Relaxed structures from a DFT study of N on O's site in amorphous In-Ga-Zn oxide (In:Ga:Zn = 1:2:1)

They can include metastable forms and reference structures, such as a clean host or a free molecule. Learned potentials proposed many of the starting structures, and made any amorphous part.

A periodic cell (Ga36In18NO98Zn18, charge +1), relaxed in r2SCAN:
171
Lattice="12.8828 0 0 0 12.8828 0 0 0 12.8828" pbc="T T T"
O 11.462 0.021 -0.001
O 12.874 10.435 0.008
O 3.7 5.657 0.171
O 3.342 2.665 0.58
Ga 1.291 9.202 0.582
Ga 4.572 7.278 0.679
O 12.691 5.259 0.794
O 9.389 6.937 0.762
In 1.74 6.263 0.886
Zn 4.82 1.359 0.995
O 6.356 6.725 0.985
In 11.072 8.149 1.136
In 8.18 10.502 1.136
O 10.227 10.096 1.167
O 8.657 2.063 1.258
Ga 9.312 3.826 1.32
Ga 6.21 4.864 1.398
Zn 12.165 1.009 1.54
O 0.328 8.019 1.639
Ga 2.296 11.996 1.595
O 2.36 10.186 1.68
O 6.874 11.997 1.701
O 3.151 7.569 1.78
Ga 5.219 11.193 1.809
O 7.892 4.752 2.121
O 3.987 12.584 2.075
O 0.938 0.078 2.328
Zn 8.158 6.929 2.259
Zn 3.333 3.66 2.368
O 5.893 1.724 2.543
Ga 12.517 4.394 2.482
O 1.753 4.79 2.486
O 10.612 3.941 2.63
O 5.074 9.572 2.618
Ga 7.687 1.365 2.706
O 4.976 4.731 2.773
O 7.949 9.004 2.759
O 12.782 2.568 2.908
Zn 3.218 8.961 3.128
O 11.066 0.405 3.201
O 11.195 8.005 3.27
Ga 1.314 1.551 3.523
Ga 0.114 8.438 3.463
O 2.996 2.211 3.617
Zn 12.476 11.917 3.743
Ga 6.366 9.009 3.872
O 8.065 12.87 3.944
Zn 4.652 1.245 3.994
O 12.44 5.446 4.021
O 8.896 6.527 3.981
O 0.463 10.204 3.955
In 10.702 2.327 4.055
O 8.479 2.556 4.085
O 10.649 10.791 4.09
Zn 8.325 4.49 4.153
N 1.708 7.671 4.257
In 9.608 9.026 4.258
In 1.645 5.564 4.429
Ga 5.25 5.617 4.361
O 5.338 7.488 4.383
Ga 9.772 12.31 4.443
Zn 10.786 6.165 4.576
O 0.769 0.523 4.937
O 5.994 10.552 4.964
O 3.364 9.662 5.164
O 6.762 5.121 5.315
O 3.667 5.535 5.376
O 7.745 8.76 5.396
O 3.853 12.741 5.452
O 5.648 1.968 5.634
O 10.034 0.83 5.688
O 1.48 3.922 5.715
In 7.754 1.077 5.767
O 1.716 7.738 5.828
In 1.31 9.877 5.799
Ga 4.429 11.028 5.802
O 11.446 2.966 5.918
O 9.509 4.979 5.93
O 10.337 7.797 5.928
In 8.272 6.739 6.031
In 3.876 7.678 5.967
O 8.945 11.354 6.143
Ga 2.063 0.337 6.204
Ga 7.341 10.514 6.205
Zn 6.476 3.61 6.557
Ga 0.111 3.534 6.822
In 3.196 3.699 6.831
O 6.412 12.515 6.832
O 1.577 11.604 6.92
Ga 4.889 0.872 6.972
Ga 11.34 1.218 7.022
O 3.07 1.568 7.195
O 12.657 9.519 7.157
O 7.876 2.503 7.293
Ga 10.17 3.959 7.29
O 0.285 1.728 7.442
Ga 11.089 8.597 7.372
O 5.099 7.332 7.579
O 4.386 10.752 7.635
O 11.373 12.333 7.65
O 4.985 4.019 7.661
O 11.951 4.753 7.751
Ga 9.724 11.499 7.814
O 7.072 9.975 7.931
O 7.845 7.022 8.064
O 10.413 2.301 8.233
Ga 6.502 8.304 8.317
In 0.062 11.218 8.41
O 1.873 3.891 8.543
O 10.181 9.831 8.456
Zn 5.226 5.581 8.675
O 11.132 7.424 8.827
O 5.19 0.759 8.883
In 6.122 11.682 8.856
O 9.408 4.54 8.96
Ga 3.268 10.442 9.043
O 8.635 12.492 8.952
In 8.573 1.717 9.119
Ga 12.092 5.921 9.149
In 1.181 1.865 9.294
Ga 8.307 5.892 9.468
O 2.821 8.674 9.509
O 1.865 11.463 9.53
O 0.921 6.511 9.606
Ga 2.204 5.147 9.846
O 6.686 5.164 9.958
O 3.807 6.033 9.953
O 5.916 8.382 10.04
O 0.018 9.603 10.097
O 12.748 0.075 10.214
Zn 10.581 3.483 10.174
O 4.484 10.869 10.331
Ga 4.449 1.524 10.37
O 12.488 2.752 10.368
Ga 4.194 7.756 10.417
Ga 1.2 8.209 10.352
In 10.862 8.873 10.361
O 2.625 1.367 10.632
O 4.609 3.344 10.633
O 6.931 11.198 10.694
Zn 8.815 11.58 10.738
O 7.47 2.217 10.819
O 11.519 5.212 10.762
O 10.082 1.72 10.958
Ga 6.431 3.695 11.02
O 8.875 6.79 10.96
O 10.448 10.704 11.165
In 0.803 11.485 11.307
Ga 11.812 1.175 11.393
O 1.978 4.36 11.507
Ga 5.881 9.765 11.511
Zn 3.871 11.953 11.789
O 5.067 0.721 11.986
In 12.83 4.022 12.029
Ga 10.269 6.065 12.034
O 11.35 7.653 12
O 1.64 7.957 12.136
O 4.55 8.381 12.107
Ga 3.82 4.03 12.224
Zn 8.77 1.404 12.337
Zn 7.773 7.443 12.45
Zn 6.612 12.417 12.377
Zn 1.977 1.582 12.498
O 7.389 9.268 12.543
O 8.554 12.351 12.537
O 9.94 4.304 12.567
O 2.193 12.428 12.639
O 0.103 2.051 12.829
O 5.853 3.918 12.783
Ga 11.069 11.149 12.835
O 5.154 10.963 12.85

A periodic cell (Ga36In18NO98Zn18, charge +1), relaxed in HSE06:
171
Lattice="12.8828 0 0 0 12.8828 0 0 0 12.8828" pbc="T T T"
O 11.438 0.037 0.015
O 3.667 5.647 0.161
O 3.345 2.661 0.575
Ga 1.254 9.215 0.568
Ga 4.561 7.252 0.656
O 12.73 5.25 0.804
O 9.391 6.955 0.763
In 1.741 6.275 0.91
Zn 4.809 1.34 0.996
O 6.341 6.716 0.972
In 11.058 8.171 1.131
In 8.168 10.463 1.131
O 10.214 10.109 1.157
O 8.664 2.086 1.266
Ga 9.336 3.835 1.325
Ga 6.222 4.865 1.39
Zn 12.174 1.015 1.548
O 0.307 8.035 1.634
Ga 2.289 11.989 1.575
O 2.324 10.182 1.675
O 6.87 11.924 1.701
O 3.16 7.559 1.773
Ga 5.209 11.166 1.794
O 3.983 12.561 2.034
O 7.905 4.762 2.107
O 0.949 0.08 2.325
Zn 8.183 6.915 2.271
Zn 3.345 3.666 2.364
O 5.909 1.709 2.53
Ga 12.534 4.393 2.49
O 1.771 4.801 2.501
O 10.637 3.926 2.629
O 5.059 9.574 2.644
Ga 7.707 1.438 2.74
O 5.001 4.728 2.772
O 7.949 8.979 2.768
O 12.805 2.572 2.914
Zn 3.204 8.953 3.117
O 11.083 0.42 3.226
O 11.191 8.025 3.257
Ga 1.332 1.549 3.514
Ga 0.109 8.445 3.459
O 3.011 2.204 3.603
Zn 12.498 11.935 3.77
O 8.077 0.029 3.942
Ga 6.369 9.007 3.869
Zn 4.675 1.263 3.999
O 12.453 5.46 4.013
O 8.915 6.509 3.998
O 0.447 10.201 3.979
In 10.714 2.339 4.073
O 8.512 2.583 4.097
O 10.62 10.799 4.116
Zn 8.333 4.504 4.161
N 1.694 7.674 4.266
In 9.62 9.024 4.255
In 1.653 5.574 4.426
Ga 5.263 5.615 4.361
O 5.373 7.482 4.398
Ga 9.78 12.34 4.428
Zn 10.806 6.168 4.606
O 0.801 0.525 4.932
O 6.02 10.519 4.991
O 3.383 9.649 5.18
O 6.77 5.115 5.318
O 3.671 5.555 5.351
O 7.794 8.754 5.404
O 3.871 12.711 5.437
O 5.679 1.931 5.625
O 10.051 0.84 5.691
O 1.483 3.966 5.739
In 7.762 1.01 5.808
O 1.727 7.75 5.794
In 1.333 9.87 5.791
Ga 4.457 11.011 5.813
O 11.459 2.981 5.923
In 3.888 7.67 5.95
O 10.364 7.803 5.927
O 9.523 4.991 5.965
In 8.296 6.738 6.037
Ga 2.109 0.308 6.172
Ga 7.373 10.474 6.22
O 8.91 11.423 6.172
Zn 6.482 3.579 6.54
Ga 0.118 3.546 6.835
In 3.179 3.686 6.843
O 1.587 11.595 6.897
O 6.378 12.493 6.851
Ga 4.897 0.868 6.972
Ga 11.341 1.237 7.034
O 3.089 1.567 7.14
O 12.682 9.514 7.149
O 7.831 2.432 7.317
Ga 10.201 3.983 7.317
Ga 11.111 8.604 7.37
O 0.274 1.756 7.466
O 4.973 4.024 7.614
O 5.079 7.338 7.575
O 4.367 10.737 7.642
O 11.393 12.348 7.658
O 11.964 4.769 7.765
Ga 9.741 11.522 7.82
O 7.055 9.958 7.934
O 7.833 7.009 8.056
O 10.398 2.315 8.227
Ga 6.49 8.288 8.312
O 10.204 9.848 8.436
In 0.074 11.213 8.372
O 1.868 3.882 8.546
Zn 5.21 5.567 8.655
O 11.147 7.447 8.834
In 6.076 11.657 8.85
O 5.155 0.736 8.885
O 9.417 4.555 8.974
Ga 3.247 10.436 9.045
O 8.669 12.507 8.965
In 8.582 1.716 9.131
Ga 12.088 5.936 9.164
In 1.135 1.885 9.324
Ga 8.286 5.883 9.466
O 2.81 8.672 9.511
O 1.837 11.457 9.513
O 0.92 6.51 9.615
Ga 2.197 5.143 9.843
O 6.673 5.14 9.928
O 3.794 6.029 9.933
O 5.903 8.371 10.03
O 0.025 9.607 10.087
O 12.746 0.112 10.243
Zn 10.553 3.517 10.232
O 4.459 10.856 10.328
Ga 4.429 1.511 10.368
O 12.464 2.781 10.389
Ga 4.186 7.747 10.398
Ga 1.197 8.208 10.356
In 10.889 8.905 10.35
O 2.606 1.37 10.615
O 4.604 3.325 10.639
O 6.906 11.18 10.669
Zn 8.792 11.582 10.733
O 7.48 2.234 10.814
O 11.528 5.24 10.78
O 10.077 1.74 10.976
Ga 6.419 3.689 11.01
O 8.839 6.749 10.975
O 10.429 10.706 11.166
In 0.786 11.501 11.286
Ga 11.8 1.198 11.418
O 1.975 4.334 11.486
Ga 5.872 9.746 11.498
Zn 3.868 11.942 11.793
O 5.056 0.705 11.978
In 12.837 4.036 12.035
Ga 10.259 6.086 12.031
O 11.314 7.685 11.996
O 1.62 7.969 12.14
O 4.55 8.352 12.088
Ga 3.812 4.021 12.219
Zn 8.756 1.403 12.346
Zn 6.593 12.377 12.371
Zn 1.972 1.581 12.486
Zn 7.752 7.429 12.455
O 7.383 9.259 12.529
O 8.526 12.357 12.523
O 9.973 4.326 12.583
O 2.177 12.415 12.623
O 0.1 2.062 12.828
O 5.847 3.943 12.768
O 5.14 10.931 12.839
Ga 11.049 11.168 12.826
O 12.857 10.454 12.861

A periodic cell (Ga36In18O99Zn18), relaxed in r2SCAN:
171
Lattice="12.8828 0 0 0 12.8828 0 0 0 12.8828" pbc="T T T"
O 3.632 5.72 0.227
O 3.295 2.744 0.54
Ga 1.138 9.26 0.529
O 12.783 5.253 0.781
Zn 4.685 1.368 0.945
O 9.437 6.857 0.909
Ga 4.737 7.072 0.949
In 1.758 6.384 0.999
O 8.713 1.962 1.232
O 6.538 6.878 1.185
In 10.97 8.254 1.203
O 10.348 10.257 1.248
Ga 9.34 3.695 1.317
Zn 12.314 0.979 1.407
In 8.319 10.907 1.422
Ga 2.312 12.017 1.353
O 6.684 12.354 1.449
O 2.376 10.208 1.47
Ga 5.178 11.314 1.609
Ga 6.27 3.948 1.677
O 0.308 8.101 1.717
O 3.948 12.652 1.902
O 6.05 2.158 2.021
O 3.295 7.464 2.066
O 1.106 0.156 2.222
O 7.921 4.526 2.24
Zn 8.051 6.547 2.337
Zn 3.296 3.774 2.355
O 10.699 3.888 2.537
Ga 12.592 4.42 2.47
O 5.207 9.751 2.487
Ga 7.525 1.024 2.587
O 1.766 4.943 2.628
O 4.964 4.765 2.745
O 0.023 2.602 2.788
Zn 3.34 9.183 2.855
O 8.048 9.348 2.932
O 8.713 12.392 2.987
O 11.432 0.295 3.103
O 11.126 8.045 3.29
Ga 1.475 1.646 3.395
O 3.17 2.217 3.487
Ga 12.881 8.585 3.506
Ga 6.409 9.092 3.726
Zn 0.074 12.09 3.837
In 10.819 2.243 3.911
O 0.562 10.279 3.884
O 8.617 2.341 4.013
O 12.423 5.418 4.036
O 8.872 6.481 4.044
Ga 10.146 12.183 4.068
O 6.477 0.577 4.175
Zn 4.635 1.126 4.214
Zn 8.296 4.25 4.319
Ga 5.219 5.685 4.309
O 5.664 7.501 4.323
In 9.578 8.977 4.377
Zn 10.791 6.23 4.456
In 1.601 5.78 4.55
O 3.307 9.503 4.749
O 1.028 7.761 4.793
O 10.686 10.638 4.762
O 0.771 0.804 4.857
O 3.431 12.532 5.139
O 5.819 10.22 5.165
O 6.646 4.976 5.282
O 3.618 6.008 5.274
O 10.166 0.662 5.426
In 7.978 0.918 5.557
O 7.881 8.722 5.616
O 1.541 4.018 5.739
O 11.386 2.992 5.799
In 1.415 9.676 5.759
Ga 4.252 11.024 5.787
In 4.273 7.985 5.918
O 4.782 2.208 5.965
O 10.365 7.591 5.953
Ga 1.932 0.23 6.141
O 9.224 4.809 6.081
In 8.212 6.659 6.099
Ga 7.254 10.326 6.284
O 8.397 11.74 6.324
Zn 6.296 3.479 6.565
O 1.063 11.578 6.554
Ga 0.06 3.526 6.668
In 3.219 3.488 6.842
Ga 11.252 1.209 6.912
O 5.299 12.091 7.034
O 3.433 9.815 7.143
O 7.434 2.051 7.201
O 12.802 9.188 7.18
Ga 4.656 0.91 7.283
Ga 11.124 8.459 7.34
O 0.12 1.782 7.394
Ga 10.176 3.987 7.372
O 2.775 1.263 7.465
O 5.303 7.361 7.582
O 4.915 4.207 7.674
O 11.937 4.736 7.717
O 11.178 12.388 7.715
Ga 9.556 11.523 7.779
O 10.124 2.229 7.988
O 6.944 10.012 8.052
O 7.982 7.122 8.184
In 12.704 11.049 8.178
O 10.271 9.869 8.294
O 1.934 3.837 8.531
Ga 6.573 8.304 8.522
Zn 5.261 5.679 8.728
O 11.077 7.352 8.859
Ga 3.111 10.271 8.891
O 5.421 1.003 8.987
In 6.168 11.788 8.969
O 8.442 12.439 9.027
In 8.418 1.71 9.071
O 9.435 4.55 9.079
In 1.159 1.829 9.192
Ga 12.073 5.847 9.179
O 1.649 11.309 9.205
Ga 8.387 5.973 9.578
O 0.923 6.447 9.597
Ga 2.284 5.12 9.786
O 4.326 11.214 9.829
O 2.838 8.716 9.893
O 6.745 5.257 9.997
O 3.83 6.096 10.003
O 12.794 0.155 10.141
O 12.844 9.469 10.128
O 5.895 8.441 10.215
O 12.465 2.835 10.304
Ga 4.481 1.659 10.404
Ga 1.158 8.111 10.436
In 10.818 8.777 10.39
O 2.667 1.408 10.53
Zn 10.358 3.602 10.55
O 4.656 3.461 10.663
Ga 4.207 7.738 10.71
O 7.504 2.314 10.837
O 6.844 11.121 10.805
Zn 8.747 11.45 10.784
O 10.075 1.705 10.865
O 11.523 5.276 10.858
Ga 6.479 3.8 11.079
O 8.93 6.945 11.06
O 10.424 10.648 11.111
In 0.788 11.443 11.081
Ga 11.845 1.244 11.288
O 2.056 4.362 11.448
Zn 3.882 11.981 11.515
Ga 6.047 9.643 11.799
O 5.048 0.738 11.935
In 0.065 4.058 11.973
O 11.359 7.701 12.121
Ga 3.855 4.132 12.247
Ga 10.277 6.115 12.157
O 1.589 7.906 12.239
Zn 8.904 1.348 12.34
Zn 6.625 12.512 12.287
Zn 2.016 1.615 12.359
O 4.72 8.254 12.379
O 2.188 12.411 12.411
O 9.809 4.315 12.518
O 8.603 12.323 12.526
O 0.158 2.069 12.74
Zn 7.837 7.568 12.719
O 5.002 10.931 12.694
O 11.434 0.091 12.774
O 5.864 4.165 12.786
O 7.587 9.456 12.81
O 12.87 10.548 12.781
Ga 11.058 11.212 12.755

A periodic cell (Ga36In18NO98Zn18, net moment 1 μB), relaxed in r2SCAN:
171
Lattice="12.8828 0 0 0 12.8828 0 0 0 12.8828" pbc="T T T"
O 11.366 0.117 0.052
O 3.662 5.627 0.32
O 3.355 2.65 0.574
Ga 1.139 9.223 0.597
O 12.708 5.241 0.825
Zn 4.82 1.318 0.949
O 9.399 6.831 0.894
Ga 4.593 7.205 0.894
In 1.704 6.322 0.996
O 6.395 6.676 1.176
O 10.283 10.18 1.183
In 8.24 10.543 1.195
O 8.672 2.016 1.27
Ga 9.306 3.786 1.328
In 10.954 8.188 1.252
Ga 2.298 11.996 1.416
Zn 12.211 1.038 1.539
Ga 6.224 4.789 1.498
O 2.388 10.179 1.519
Ga 5.214 11.145 1.604
O 6.833 12.005 1.564
O 0.231 8.087 1.751
O 4.007 12.535 1.845
O 3.172 7.494 2.027
O 1.019 0.112 2.238
O 7.893 4.632 2.18
Zn 3.286 3.746 2.349
Zn 8.146 6.942 2.385
O 5.234 9.518 2.419
O 5.886 1.717 2.52
Ga 12.506 4.425 2.527
O 10.613 3.924 2.616
O 1.719 4.901 2.625
Ga 7.674 1.346 2.701
O 12.814 2.598 2.84
O 4.951 4.732 2.839
O 8.055 9.068 2.829
Zn 3.343 9.161 2.927
O 11.099 0.461 3.198
Ga 1.357 1.585 3.439
O 11.042 8.072 3.377
O 3.003 2.303 3.597
Ga 12.822 8.567 3.555
Ga 6.418 9.028 3.849
O 0.573 10.242 3.942
Zn 12.606 11.96 3.854
O 8.103 12.819 3.883
Zn 4.621 1.244 3.963
In 10.717 2.352 4.05
O 8.465 2.516 4.113
O 12.347 5.417 4.098
O 8.796 6.413 4.067
O 10.768 10.844 4.095
Zn 8.256 4.446 4.241
Ga 9.845 12.355 4.338
Ga 5.179 5.675 4.41
O 5.424 7.519 4.394
In 9.576 9.204 4.503
In 1.567 5.66 4.566
Zn 10.704 6.204 4.638
N 1.087 7.696 4.83
O 3.365 9.534 4.817
O 3.557 12.628 4.812
O 0.676 0.648 4.858
O 5.951 10.594 4.851
O 6.651 5.046 5.365
O 3.578 5.808 5.397
O 7.661 8.761 5.439
Ga 4.261 11.054 5.429
O 9.995 0.754 5.71
In 7.781 1.093 5.748
O 5.592 1.745 5.687
O 1.459 3.946 5.769
O 11.383 2.955 5.921
In 1.396 9.6 5.859
Ga 2.076 0.191 5.958
O 10.237 7.761 5.995
O 9.412 4.967 6.053
In 8.137 6.724 6.085
In 4.054 7.821 6.094
O 9.011 11.06 6.106
Ga 7.218 10.632 6.205
Zn 6.364 3.487 6.577
O 1.348 11.548 6.601
Ga 0.044 3.517 6.816
O 6.688 12.459 6.822
In 3.119 3.464 6.873
Ga 4.871 0.57 7.037
Ga 11.297 1.192 7.033
O 3.074 1.351 7.045
O 12.561 9.382 7.11
O 4.242 11.562 7.228
O 7.863 2.525 7.3
O 2.904 9.059 7.342
Ga 10.11 3.94 7.379
O 0.216 1.74 7.455
O 5.407 7.167 7.526
Ga 10.998 8.503 7.46
O 4.875 3.982 7.632
O 11.313 12.309 7.695
O 11.928 4.746 7.78
Ga 9.689 11.425 7.79
O 6.777 9.962 7.866
O 10.367 2.258 8.232
O 8.052 7.115 8.179
In 0.039 11.133 8.201
Ga 6.598 8.258 8.411
O 10.132 9.783 8.533
O 1.881 3.797 8.589
Zn 5.229 5.529 8.653
Ga 3.254 10.362 8.651
O 5.391 0.861 8.863
O 11.116 7.371 8.934
In 6.233 11.73 8.899
O 8.604 12.437 8.953
In 8.552 1.7 9.127
O 9.441 4.51 9.09
Ga 12.105 5.872 9.212
O 1.818 11.386 9.249
In 1.098 1.798 9.312
Ga 8.341 5.887 9.536
O 0.96 6.465 9.62
Ga 2.257 5.102 9.829
O 6.703 5.126 9.914
O 3.832 6.045 9.941
O 4.478 11.01 9.88
O 2.892 8.838 10.02
O 5.947 8.343 10.117
O 0.064 9.503 10.13
O 12.809 0.106 10.261
Ga 4.506 1.541 10.32
O 12.45 2.784 10.399
Zn 10.489 3.529 10.435
Ga 1.262 8.132 10.446
In 10.918 8.878 10.428
O 2.683 1.35 10.523
Ga 4.226 7.724 10.578
O 4.64 3.352 10.662
O 6.992 11.056 10.712
Zn 8.873 11.532 10.732
O 7.498 2.22 10.855
O 11.574 5.248 10.874
O 10.088 1.671 10.96
Ga 6.459 3.699 11.04
O 8.831 6.7 11.099
In 0.888 11.37 11.105
O 10.547 10.755 11.152
Ga 11.842 1.179 11.42
O 2.047 4.347 11.503
Zn 3.918 11.867 11.496
Ga 6.073 9.605 11.594
O 5.09 0.671 11.912
In 0.046 4.007 12.057
Ga 10.293 6.061 12.123
O 11.282 7.7 12.118
Ga 3.845 4.045 12.26
O 1.54 7.859 12.291
O 4.75 8.203 12.269
Zn 6.632 12.388 12.302
Zn 8.838 1.335 12.372
Zn 2.058 1.518 12.399
O 2.257 12.35 12.442
O 8.574 12.301 12.513
O 9.913 4.262 12.555
Zn 7.759 7.323 12.606
O 7.545 9.194 12.645
O 5.129 10.866 12.644
O 0.207 2.02 12.803
O 5.86 3.989 12.794
O 0.026 10.547 12.836
Ga 11.12 11.22 12.831

A periodic cell (Ga36In18NO98Zn18, net moment 1 μB), relaxed in HSE06:
171
Lattice="12.8828 0 0 0 12.8828 0 0 0 12.8828" pbc="T T T"
O 11.356 0.12 0.065
O 3.648 5.602 0.332
O 3.355 2.638 0.571
Ga 1.118 9.225 0.59
O 12.745 5.228 0.84
Zn 4.811 1.302 0.947
O 9.399 6.844 0.898
Ga 4.588 7.176 0.875
In 1.709 6.324 1.011
O 6.388 6.667 1.179
In 10.941 8.203 1.246
O 10.268 10.183 1.171
In 8.232 10.519 1.188
O 8.679 2.031 1.28
Ga 9.32 3.793 1.338
Ga 2.29 11.985 1.391
Zn 12.216 1.04 1.546
Ga 6.232 4.786 1.494
O 2.36 10.175 1.521
O 6.829 11.958 1.54
Ga 5.207 11.127 1.581
O 0.206 8.101 1.745
O 4.001 12.512 1.804
O 3.179 7.493 2.006
O 1.028 0.111 2.223
O 7.9 4.635 2.176
Zn 3.294 3.756 2.356
Zn 8.161 6.932 2.396
O 5.235 9.53 2.436
O 5.898 1.703 2.509
Ga 12.527 4.42 2.539
O 10.634 3.908 2.615
O 1.732 4.916 2.647
Ga 7.688 1.391 2.723
O 12.836 2.597 2.841
O 4.97 4.733 2.843
O 8.055 9.058 2.83
Zn 3.351 9.158 2.91
O 11.107 0.476 3.224
Ga 1.371 1.575 3.423
O 11.032 8.082 3.367
Ga 12.807 8.577 3.546
O 3.011 2.295 3.583
Ga 6.43 9.033 3.851
Zn 12.609 11.965 3.863
O 8.105 12.85 3.887
Zn 4.637 1.255 3.967
O 0.553 10.238 3.957
In 10.719 2.361 4.057
O 8.48 2.531 4.128
O 12.357 5.408 4.104
O 8.814 6.402 4.08
O 10.736 10.853 4.086
Zn 8.251 4.455 4.258
Ga 9.84 12.372 4.341
Ga 5.188 5.69 4.409
O 5.461 7.527 4.407
In 9.582 9.206 4.5
In 1.571 5.668 4.579
Zn 10.723 6.216 4.643
O 0.711 0.641 4.85
N 1.065 7.695 4.82
O 3.374 9.525 4.81
O 3.585 12.605 4.778
O 5.972 10.577 4.872
O 6.65 5.052 5.368
O 3.576 5.87 5.356
O 7.697 8.762 5.444
Ga 4.277 11.039 5.416
O 9.991 0.76 5.719
O 5.615 1.719 5.683
In 7.79 1.082 5.768
O 1.472 3.99 5.82
In 1.407 9.582 5.845
Ga 2.119 0.163 5.919
O 11.394 2.954 5.915
O 10.262 7.778 5.995
O 9.415 4.975 6.086
In 8.17 6.733 6.087
In 4.067 7.829 6.084
O 9.017 11.078 6.122
Ga 7.237 10.629 6.219
Zn 6.35 3.476 6.567
O 1.38 11.532 6.568
Ga 0.035 3.53 6.815
O 6.696 12.45 6.84
In 3.088 3.415 6.925
Ga 4.889 0.554 7.033
Ga 11.291 1.217 7.036
O 3.095 1.329 7.006
O 12.583 9.39 7.109
O 4.244 11.559 7.205
O 7.824 2.492 7.321
O 2.909 9.058 7.324
Ga 10.123 3.97 7.415
O 0.206 1.768 7.477
O 5.386 7.185 7.534
Ga 11.021 8.516 7.462
O 4.847 4.008 7.581
O 11.329 12.33 7.69
O 11.931 4.754 7.795
Ga 9.706 11.442 7.795
O 6.785 9.958 7.87
In 0.055 11.157 8.137
O 10.346 2.274 8.22
O 8.037 7.103 8.174
Ga 6.595 8.257 8.404
O 10.164 9.8 8.527
O 1.879 3.783 8.624
Zn 5.211 5.529 8.635
Ga 3.232 10.354 8.638
O 5.368 0.84 8.865
O 11.135 7.39 8.938
In 6.208 11.713 8.895
O 8.628 12.45 8.957
In 8.555 1.699 9.13
O 9.449 4.527 9.115
Ga 12.101 5.88 9.23
O 1.785 11.366 9.235
In 1.053 1.823 9.345
Ga 8.317 5.88 9.537
O 0.959 6.458 9.636
Ga 2.254 5.101 9.844
O 6.688 5.104 9.888
O 3.826 6.038 9.94
O 4.452 11.011 9.853
O 2.892 8.819 10.009
O 5.944 8.346 10.105
O 0.08 9.49 10.157
O 12.803 0.133 10.288
Ga 4.486 1.523 10.319
O 12.426 2.808 10.425
In 10.949 8.902 10.421
O 2.663 1.355 10.508
Zn 10.455 3.557 10.504
Ga 1.27 8.122 10.46
Ga 4.231 7.717 10.56
O 4.635 3.329 10.672
O 6.977 11.049 10.696
Zn 8.864 11.538 10.727
O 7.507 2.237 10.845
O 11.58 5.271 10.895
O 10.084 1.683 10.976
Ga 6.447 3.693 11.031
O 8.793 6.662 11.113
In 0.855 11.373 11.085
O 10.537 10.753 11.157
Ga 11.829 1.195 11.444
O 2.044 4.339 11.507
Zn 3.913 11.846 11.491
Ga 6.078 9.589 11.584
O 5.08 0.65 11.901
In 0.051 4.017 12.067
Ga 10.277 6.081 12.119
O 11.243 7.724 12.114
Ga 3.84 4.028 12.264
O 1.534 7.855 12.304
O 4.767 8.163 12.251
Zn 6.619 12.356 12.294
Zn 8.829 1.331 12.382
Zn 2.049 1.508 12.39
O 2.239 12.327 12.418
O 8.56 12.304 12.499
O 9.928 4.28 12.57
Zn 7.743 7.315 12.617
O 7.544 9.189 12.635
O 5.113 10.829 12.626
O 0.2 2.029 12.802
O 5.86 4.004 12.784
O 0.015 10.552 12.823
Ga 11.11 11.227 12.828
